Relaxed surfaces of Ti2TaN3 (P63/mmc)

Miller indices refer to the conventional cell with roughly a = 3.0 Å, c = 30.8 Å. A slab's termination, or an adsorbate's site, needn't be the most stable one. Unless it was free, the lattice is the bulk crystal's, which may come from another functional.

A (10-13) slab (60 N, 20 Ta and 40 Ti atoms), relaxed in r2SCAN with the first 79 atoms held:
120
Lattice="2.9769 0 0 1.4884 31.8455 0 0 0 31.4722" pbc="T T F"
N 1.488 10.291 11.802
N 2.977 20.806 11.776
N 1.488 31.32 11.751
N 2.977 28.715 11.985
N 1.488 4.779 12.193
N 2.977 15.293 12.168
N 1.488 26.11 12.218
Ti 2.977 8.951 12.352
N 2.977 23.503 12.452
Ta 2.977 3.177 12.678
Ti 1.488 13.899 12.705
Ti 1.488 0.397 12.868
N 1.488 7.476 12.869
Ta 2.977 18.996 13.095
Ti 1.488 29.717 13.122
N 2.977 12.479 13.235
Ti 2.977 27.087 13.349
Ta 2.977 5.962 13.375
N 1.488 17.482 13.602
Ti 1.488 24.561 13.602
Ti 1.488 11.059 13.766
Ta 2.977 21.781 13.792
N 2.977 1.455 14.019
Ti 2.977 16.007 14.118
N 2.977 9.665 14.302
N 1.488 20.18 14.277
N 2.977 30.694 14.252
N 1.488 28.089 14.486
N 2.977 4.152 14.694
N 1.488 14.667 14.669
N 2.977 25.483 14.719
Ti 1.488 8.325 14.853
N 1.488 22.877 14.953
Ta 1.488 2.551 15.179
Ti 2.977 13.273 15.206
N 2.977 6.85 15.369
Ti 1.488 31.616 15.369
Ta 1.488 18.37 15.596
Ti 2.977 29.091 15.622
N 1.488 11.853 15.736
Ti 1.488 26.46 15.85
Ta 1.488 5.336 15.876
N 2.977 16.856 16.103
Ti 2.977 23.935 16.103
Ti 2.977 10.433 16.267
Ta 1.488 21.155 16.293
N 1.488 0.829 16.52
Ti 1.488 15.381 16.619
N 1.488 9.039 16.803
N 2.977 19.553 16.778
N 1.488 30.068 16.753
N 2.977 27.463 16.987
N 1.488 3.526 17.195
N 2.977 14.041 17.17
N 1.488 24.857 17.22
Ti 2.977 7.699 17.354
N 2.977 22.251 17.454
Ta 2.977 1.925 17.68
Ti 1.488 12.646 17.707
N 1.488 6.224 17.87
Ti 2.977 30.99 17.87
Ta 2.977 17.743 18.097
Ti 1.488 28.465 18.123
N 2.977 11.227 18.237
Ta 2.977 4.71 18.377
Ti 2.977 25.834 18.351
N 1.488 16.23 18.604
Ti 1.488 23.309 18.604
Ti 1.488 9.807 18.767
Ta 2.977 20.529 18.794
N 2.977 0.203 19.02
Ti 2.977 14.754 19.12
N 2.977 8.413 19.304
N 1.488 18.927 19.279
N 2.977 29.442 19.254
N 1.488 26.836 19.487
N 2.977 2.9 19.696
N 1.488 13.415 19.671
N 2.977 24.231 19.721
N 2.977 24.652 7.617
Ta 2.977 20.16 8.216
Ti 1.488 25.541 8.408
N 1.488 18.694 8.567
Ti 2.977 28.348 8.593
Ta 2.977 23.021 8.823
Ti 2.977 17.31 9.238
N 1.488 21.409 9.296
N 1.488 29.386 9.461
N 1.488 15.899 9.584
N 2.977 26.743 9.663
N 1.488 24.103 9.943
Ti 2.977 14.545 10.305
Ta 1.488 19.624 10.614
N 1.488 13.082 10.683
Ti 2.977 30.246 10.712
Ti 1.488 27.694 10.884
N 2.977 18.108 11.09
Ti 2.977 25.207 11.052
Ta 1.488 22.399 11.311
Ti 2.977 11.756 11.382
Ti 1.488 16.616 11.627
Ti 1.488 7.088 19.847
Ti 2.977 11.949 20.091
Ta 1.488 1.309 20.159
Ti 1.488 30.374 20.346
N 2.977 5.594 20.385
Ti 2.977 27.882 20.528
N 1.488 10.621 20.79
Ta 1.488 4.076 20.861
Ti 2.977 9.158 21.168
N 2.977 31.445 21.485
N 1.488 28.766 21.721
N 1.488 7.798 21.889
N 1.488 2.283 22.181
Ti 2.977 6.385 22.236
Ta 2.977 0.645 22.648
Ti 2.977 29.95 22.846
N 1.488 4.997 22.907
Ta 2.977 3.525 23.257
N 1.488 30.777 23.746

A (10-10) slab (48 N, 16 Ta and 32 Ti atoms), relaxed in r2SCAN:
96
Lattice="2.9769 0 0 0 30.892 0 0 0 26.0716" pbc="T T F"
Ta 1.488 21.745 7.625
Ta 1.488 24.593 7.625
N 0 20.41 8.28
N 0 25.928 8.28
N 0 2.626 8.501
N 0 12.82 8.501
Ti 0 16.698 8.507
N 0 23.169 8.462
Ti 0 29.64 8.507
N 1.488 15.519 9.11
Ti 1.488 19.247 9.127
Ti 1.488 27.091 9.127
N 1.488 30.819 9.11
Ti 1.488 3.592 9.2
Ti 1.488 11.854 9.2
Ti 0 1.221 9.856
Ti 0 14.225 9.856
N 0 4.959 10.022
N 0 10.487 10.022
N 0 17.955 10.012
N 0 28.383 10.012
Ta 0 21.74 10.117
Ta 0 24.598 10.117
N 0 7.723 10.217
N 1.488 2.473 10.846
Ta 1.488 6.306 10.811
Ta 1.488 9.14 10.811
N 1.488 12.973 10.846
Ti 1.488 16.707 10.941
N 1.488 20.388 10.914
N 1.488 25.95 10.914
Ti 1.488 29.631 10.941
N 1.488 23.169 10.965
N 0 0.004 11.73
Ti 0 3.694 11.732
Ti 0 11.752 11.732
N 0 15.442 11.73
Ti 0 19.057 11.746
Ti 0 27.281 11.746
Ti 1.488 1.23 12.586
N 1.488 4.947 12.566
N 1.488 7.723 12.568
N 1.488 10.499 12.566
Ti 1.488 14.216 12.586
N 1.488 17.919 12.648
N 1.488 28.419 12.648
Ta 1.488 21.733 12.677
Ta 1.488 24.605 12.677
N 0 2.473 13.423
Ta 0 6.287 13.394
Ta 0 9.159 13.394
N 0 12.973 13.423
Ti 0 16.676 13.486
N 0 20.393 13.505
N 0 23.169 13.504
N 0 25.945 13.505
Ti 0 29.662 13.486
Ti 1.488 3.611 14.325
Ti 1.488 11.835 14.325
N 1.488 15.45 14.342
Ti 1.488 19.14 14.339
Ti 1.488 27.198 14.339
N 1.488 30.888 14.342
Ti 0 1.261 15.131
N 0 7.723 15.106
Ti 0 14.185 15.131
N 0 4.942 15.157
N 0 10.504 15.157
N 0 17.919 15.226
N 0 28.419 15.226
Ta 0 21.752 15.26
Ta 0 24.586 15.26
N 1.488 23.169 15.854
Ta 1.488 6.294 15.954
Ta 1.488 9.152 15.954
N 1.488 20.405 16.05
N 1.488 25.933 16.05
N 1.488 2.509 16.06
N 1.488 12.937 16.06
Ti 1.488 16.667 16.215
Ti 1.488 29.671 16.215
Ti 0 3.801 16.944
Ti 0 11.645 16.944
Ti 0 19.038 16.872
Ti 0 27.3 16.872
N 0 0.073 16.962
N 0 15.373 16.962
Ti 1.488 1.252 17.565
N 1.488 7.723 17.61
Ti 1.488 14.194 17.565
N 1.488 18.072 17.571
N 1.488 28.266 17.571
N 1.488 4.964 17.791
N 1.488 10.482 17.791
Ta 0 6.299 18.447
Ta 0 9.147 18.447

A (10-18) slab (60 N, 20 Ta and 40 Ti atoms), relaxed in r2SCAN:
120
Lattice="2.9769 0 0 0 37.1441 0 0 0 26.5001" pbc="T T F"
Ta 0 4.248 7.617
N 1.488 36.644 7.624
N 1.488 5.778 7.792
N 0 2.279 8.16
Ti 1.488 34.869 8.446
Ti 0 0.326 8.514
N 1.488 17.331 8.836
N 1.488 20.308 8.82
N 1.488 14.307 8.906
Ta 0 6.709 9.02
N 1.488 8.315 9.045
N 1.488 11.326 8.952
Ti 0 18.777 8.984
Ta 0 21.81 8.982
N 1.488 32.896 9.023
Ti 0 12.815 9.104
Ti 0 15.8 9.051
Ti 0 9.87 9.156
Ti 0 28.225 9.229
Ta 1.488 2.817 9.625
N 0 35.389 9.644
N 0 4.493 9.735
Ti 1.488 31.012 9.726
N 0 26.38 9.855
N 1.488 0.756 10.242
N 1.488 22.629 10.403
N 1.488 28.869 10.411
Ti 0 33.351 10.356
Ta 0 24.348 10.493
Ti 1.488 17.288 10.996
N 0 18.886 10.989
Ti 1.488 35.929 10.982
Ti 1.488 11.334 11.134
N 0 12.865 11.097
Ti 1.488 14.393 11.076
N 0 15.858 11.066
Ta 1.488 20.477 11.052
N 0 31.38 11.067
Ta 1.488 5.235 11.191
N 0 6.847 11.194
Ti 1.488 8.403 11.17
N 0 9.856 11.161
Ti 1.488 26.878 11.168
Ta 0 1.393 11.729
N 1.488 3.071 11.842
Ti 0 29.413 11.798
N 1.488 33.979 11.788
N 1.488 24.908 11.932
N 0 36.482 12.431
N 0 21.193 12.544
Ti 1.488 31.968 12.455
Ta 1.488 22.853 12.617
N 0 27.455 12.605
Ti 0 15.876 13.128
N 1.488 17.446 13.14
Ti 0 12.921 13.244
N 1.488 14.427 13.204
Ta 0 19.031 13.185
Ti 0 34.453 13.153
Ta 0 3.798 13.315
N 1.488 8.402 13.296
Ti 0 9.909 13.256
N 1.488 11.415 13.25
Ti 0 25.52 13.347
N 1.488 29.987 13.25
N 1.488 5.384 13.36
Ti 0 6.953 13.373
N 0 32.518 13.895
Ta 1.488 37.12 13.883
N 0 1.637 13.956
Ti 1.488 28.006 14.045
N 0 23.492 14.07
N 1.488 35.065 14.569
N 1.488 19.758 14.658
N 1.488 25.995 14.712
Ti 0 30.561 14.702
Ta 0 21.436 14.771
N 0 12.973 15.34
Ti 1.488 14.426 15.33
N 0 15.982 15.306
Ta 1.488 17.594 15.309
Ti 1.488 33.096 15.332
Ta 1.488 2.352 15.448
N 0 6.972 15.435
Ti 1.488 8.436 15.425
N 0 9.964 15.404
Ti 1.488 11.495 15.366
N 0 28.593 15.433
N 0 3.943 15.512
Ti 1.488 5.541 15.504
Ti 1.488 24.044 15.518
Ta 0 35.626 16.007
N 1.488 0.201 16.098
Ti 0 26.622 16.144
N 1.488 31.105 16.089
N 1.488 22.073 16.258
N 0 33.594 16.645
N 0 18.336 16.765
Ti 1.488 28.962 16.774
Ta 1.488 20.012 16.875
N 0 24.584 16.857
Ti 0 12.959 17.344
Ti 0 31.748 17.272
Ti 0 7.029 17.45
Ti 0 10.015 17.396
Ta 0 1.019 17.519
Ti 0 4.052 17.516
N 1.488 11.504 17.549
N 1.488 14.514 17.455
Ta 0 16.12 17.48
N 1.488 27.077 17.477
N 1.488 8.523 17.594
N 1.488 2.522 17.68
N 1.488 5.498 17.664
Ti 0 22.504 17.986
Ti 1.488 25.104 18.054
N 0 20.55 18.34
N 1.488 17.051 18.708
Ta 0 18.582 18.883
N 1.488 23.33 18.876

A (10-11) slab (48 N, 16 Ta and 32 Ti atoms), relaxed in r2SCAN with the first 39 atoms held:
96
Lattice="2.9769 0 0 1.4884 30.9994 0 0 0 26.042" pbc="T T F"
N 2.977 30.356 10.979
Ta 1.488 21.158 11.074
N 2.977 12.359 11.202
Ti 1.488 2.981 11.282
Ta 1.488 24.019 11.313
Ti 2.977 16.065 11.511
N 1.488 27.823 11.63
N 2.977 19.746 11.819
Ti 2.977 0.529 11.94
Ti 1.488 11.125 11.961
N 2.977 22.517 12.05
N 2.977 4.21 12.247
N 1.488 14.749 12.264
N 2.977 25.288 12.281
N 2.977 6.982 12.478
Ti 1.488 18.373 12.566
Ti 2.977 28.969 12.588
N 2.977 9.753 12.709
N 1.488 1.676 12.898
Ti 2.977 13.434 13.016
Ta 1.488 5.479 13.215
Ti 1.488 26.518 13.246
N 2.977 17.14 13.326
Ta 1.488 8.341 13.454
N 1.488 30.142 13.548
Ta 2.977 20.943 13.643
N 1.488 12.144 13.771
Ti 2.977 2.766 13.851
Ta 2.977 23.805 13.882
Ti 1.488 15.85 14.08
N 2.977 27.608 14.199
N 1.488 19.531 14.388
Ti 1.488 0.315 14.509
Ti 2.977 10.911 14.531
N 1.488 22.303 14.619
N 1.488 3.996 14.816
N 2.977 14.535 14.833
N 1.488 25.074 14.85
N 1.488 6.767 15.047
Ti 2.977 29.403 7.616
N 1.488 2.257 7.98
Ti 1.488 26.823 8.124
N 1.488 30.51 8.335
Ta 2.977 21.364 8.606
Ti 2.977 3.158 8.758
N 1.488 12.383 8.836
Ta 2.977 24.294 8.809
N 2.977 27.987 9.007
Ti 1.488 16.246 9.113
Ti 1.488 0.734 9.212
N 1.488 19.982 9.165
Ti 2.977 11.37 9.458
N 1.488 22.725 9.502
N 2.977 15.026 9.627
N 1.488 4.434 9.718
N 1.488 25.506 9.723
Ti 2.977 18.742 9.943
Ti 1.488 29.155 10.026
N 1.488 7.174 10.157
N 1.488 9.948 10.182
N 2.977 1.885 10.288
Ti 1.488 13.687 10.3
Ta 2.977 5.709 10.629
Ti 2.977 26.694 10.62
N 1.488 17.395 10.721
Ta 2.977 8.541 10.867
Ti 2.977 18.242 15.13
N 1.488 9.533 15.302
Ti 1.488 28.684 15.344
N 2.977 1.487 15.513
Ti 1.488 13.214 15.542
Ta 2.977 5.27 15.751
N 1.488 16.933 15.912
Ta 2.977 8.12 15.995
Ti 2.977 26.205 16.125
N 2.977 29.985 16.169
Ta 1.488 20.743 16.251
N 2.977 11.89 16.368
Ti 1.488 2.686 16.504
Ta 1.488 23.577 16.474
N 1.488 27.347 16.61
Ti 2.977 15.594 16.806
Ti 2.977 0.086 16.905
N 2.977 19.314 16.936
N 2.977 22.044 16.944
Ti 1.488 10.534 17.162
N 2.977 24.738 17.256
N 1.488 14.251 17.449
N 2.977 3.784 17.455
N 2.977 6.554 17.527
Ti 1.488 17.909 17.643
N 2.977 9.301 17.921
Ti 2.977 13.029 17.966
Ta 1.488 5.058 18.229
N 2.977 16.88 18.262
Ta 1.488 7.914 18.474

A (20-21) slab (96 N, 32 Ta and 64 Ti atoms), relaxed in r2SCAN with the first 83 atoms held:
192
Lattice="2.9769 0 0 1.4884 61.8378 0 0 0 26.9251" pbc="T T F"
N 1.488 17.65 11.254
Ti 1.488 60.304 11.314
Ta 1.488 21.464 11.413
Ti 2.977 42.449 11.429
N 2.977 2.182 11.469
Ta 1.488 24.332 11.533
Ta 2.977 5.995 11.628
N 2.977 46.083 11.58
Ta 2.977 8.864 11.748
N 1.488 28.146 11.692
Ti 2.977 49.716 11.732
Ti 1.488 31.862 11.847
N 2.977 12.678 11.907
N 1.488 35.552 12.001
Ti 2.977 16.393 12.062
N 1.488 38.331 12.117
Ti 2.977 57.882 12.073
N 2.977 20.084 12.216
N 1.488 41.109 12.233
N 2.977 61.515 12.224
N 2.977 22.862 12.332
Ti 1.488 3.311 12.376
N 2.977 25.641 12.448
Ti 1.488 44.8 12.387
N 1.488 48.515 12.542
Ti 2.977 29.331 12.602
Ti 1.488 11.477 12.717
Ta 1.488 52.329 12.701
N 2.977 33.047 12.757
Ta 1.488 55.198 12.821
N 1.488 15.11 12.868
Ta 2.977 36.86 12.916
Ti 1.488 18.743 13.02
Ta 2.977 39.729 13.036
N 1.488 59.011 12.98
Ti 2.977 0.889 13.135
N 2.977 43.543 13.195
N 2.977 4.58 13.289
Ti 2.977 47.258 13.35
N 2.977 7.358 13.405
Ti 1.488 26.909 13.361
N 2.977 10.136 13.521
N 1.488 30.543 13.512
N 2.977 50.949 13.504
N 2.977 53.727 13.62
Ti 2.977 13.827 13.675
Ti 1.488 34.176 13.664
N 2.977 56.506 13.736
N 2.977 17.543 13.83
Ti 2.977 60.196 13.89
N 1.488 2.074 14.045
Ta 2.977 21.356 13.989
Ti 1.488 42.342 14.005
Ta 2.977 24.225 14.109
Ta 1.488 5.888 14.204
N 1.488 45.975 14.156
Ta 1.488 8.757 14.323
N 2.977 28.038 14.268
Ti 1.488 49.609 14.308
Ti 2.977 31.754 14.423
N 1.488 12.57 14.483
Ti 1.488 16.286 14.638
N 2.977 35.445 14.577
Ti 1.488 57.774 14.649
N 2.977 38.223 14.693
N 1.488 19.976 14.792
N 2.977 41.002 14.809
N 1.488 61.408 14.8
N 1.488 22.755 14.908
Ti 2.977 3.203 14.952
N 1.488 25.533 15.023
Ti 2.977 44.692 14.963
N 2.977 48.408 15.118
Ti 1.488 29.224 15.177
Ti 2.977 11.369 15.293
N 1.488 32.939 15.333
Ta 2.977 52.221 15.277
N 2.977 15.003 15.444
Ta 2.977 55.09 15.397
Ta 1.488 36.753 15.492
Ti 2.977 18.636 15.596
Ta 1.488 39.622 15.611
N 2.977 58.904 15.556
Ti 2.977 29.561 7.611
Ta 1.488 52.546 7.67
N 2.977 33.435 7.825
Ta 1.488 55.403 7.79
Ti 1.488 27.004 8.225
N 2.977 43.58 8.24
N 1.488 30.702 8.287
N 2.977 51.183 8.281
Ti 2.977 47.455 8.386
N 2.977 56.71 8.511
Ti 1.488 34.362 8.567
N 2.977 53.94 8.559
Ta 2.977 21.556 8.943
Ti 1.488 42.592 8.906
N 1.488 46.26 8.945
Ti 2.977 60.427 8.912
Ta 2.977 24.502 9.02
N 1.488 2.453 9.116
N 2.977 28.205 9.065
Ti 2.977 31.955 9.113
Ti 1.488 49.98 9.09
Ti 1.488 57.849 9.415
N 1.488 12.603 9.541
N 2.977 35.686 9.463
N 1.488 20.198 9.563
N 1.488 61.571 9.575
Ti 1.488 16.467 9.663
N 2.977 41.201 9.695
Ti 2.977 44.936 9.652
N 1.488 22.961 9.772
N 2.977 38.434 9.788
Ti 2.977 3.38 9.862
N 1.488 25.752 9.88
N 2.977 48.663 9.937
Ti 1.488 29.418 10.031
Ti 2.977 11.617 10.205
N 2.977 15.272 10.226
N 1.488 33.169 10.155
Ta 2.977 52.443 10.157
Ta 1.488 36.994 10.319
Ta 2.977 55.299 10.275
Ti 1.488 0.981 10.408
Ti 2.977 18.985 10.393
Ta 1.488 39.831 10.442
N 2.977 59.085 10.363
N 1.488 43.664 10.587
Ti 2.977 26.976 10.726
N 1.488 4.696 10.761
Ti 1.488 47.376 10.815
N 2.977 30.664 10.908
N 1.488 51.059 10.905
N 1.488 10.232 10.993
Ti 1.488 13.962 10.953
N 1.488 7.455 11.095
Ti 2.977 34.34 11.102
N 1.488 53.836 11.059
N 1.488 56.616 11.136
Ti 1.488 0.794 15.669
N 1.488 43.396 15.808
N 1.488 4.471 15.888
N 1.488 53.631 15.929
N 1.488 7.25 15.965
N 1.488 50.854 16.033
N 1.488 10.026 16.119
N 2.977 30.504 16.091
Ti 1.488 47.122 16.076
Ti 1.488 13.711 16.208
Ti 2.977 26.804 16.248
Ti 2.977 34.181 16.309
N 1.488 56.39 16.264
N 1.488 17.418 16.438
Ta 1.488 21.269 16.598
N 1.488 27.952 16.617
Ti 2.977 42.086 16.65
Ti 1.488 60.107 16.612
N 2.977 2.002 16.652
Ta 2.977 5.787 16.749
Ta 1.488 24.137 16.713
Ti 1.488 31.592 16.798
N 2.977 45.809 16.802
Ti 2.977 49.468 16.819
Ta 2.977 8.642 16.868
N 2.977 12.422 17.086
N 2.977 22.601 17.239
N 1.488 35.327 17.227
N 1.488 38.112 17.205
Ti 2.977 57.707 17.162
N 2.977 19.855 17.341
Ti 2.977 16.145 17.386
N 2.977 25.328 17.423
Ti 1.488 44.611 17.366
N 2.977 61.36 17.435
N 1.488 40.877 17.469
N 1.488 48.482 17.485
Ti 1.488 3.243 17.607
Ti 1.488 11.103 17.936
N 1.488 58.637 17.906
Ta 2.977 36.633 17.958
Ti 2.977 0.665 18.094
N 1.488 14.818 18.079
Ti 1.488 18.498 18.116
Ta 2.977 39.513 18.086
N 2.977 4.375 18.513
N 2.977 7.145 18.465
Ti 2.977 13.623 18.641
N 2.977 9.902 18.744
N 2.977 17.487 18.781
Ta 1.488 5.681 19.235
Ta 1.488 8.54 19.355
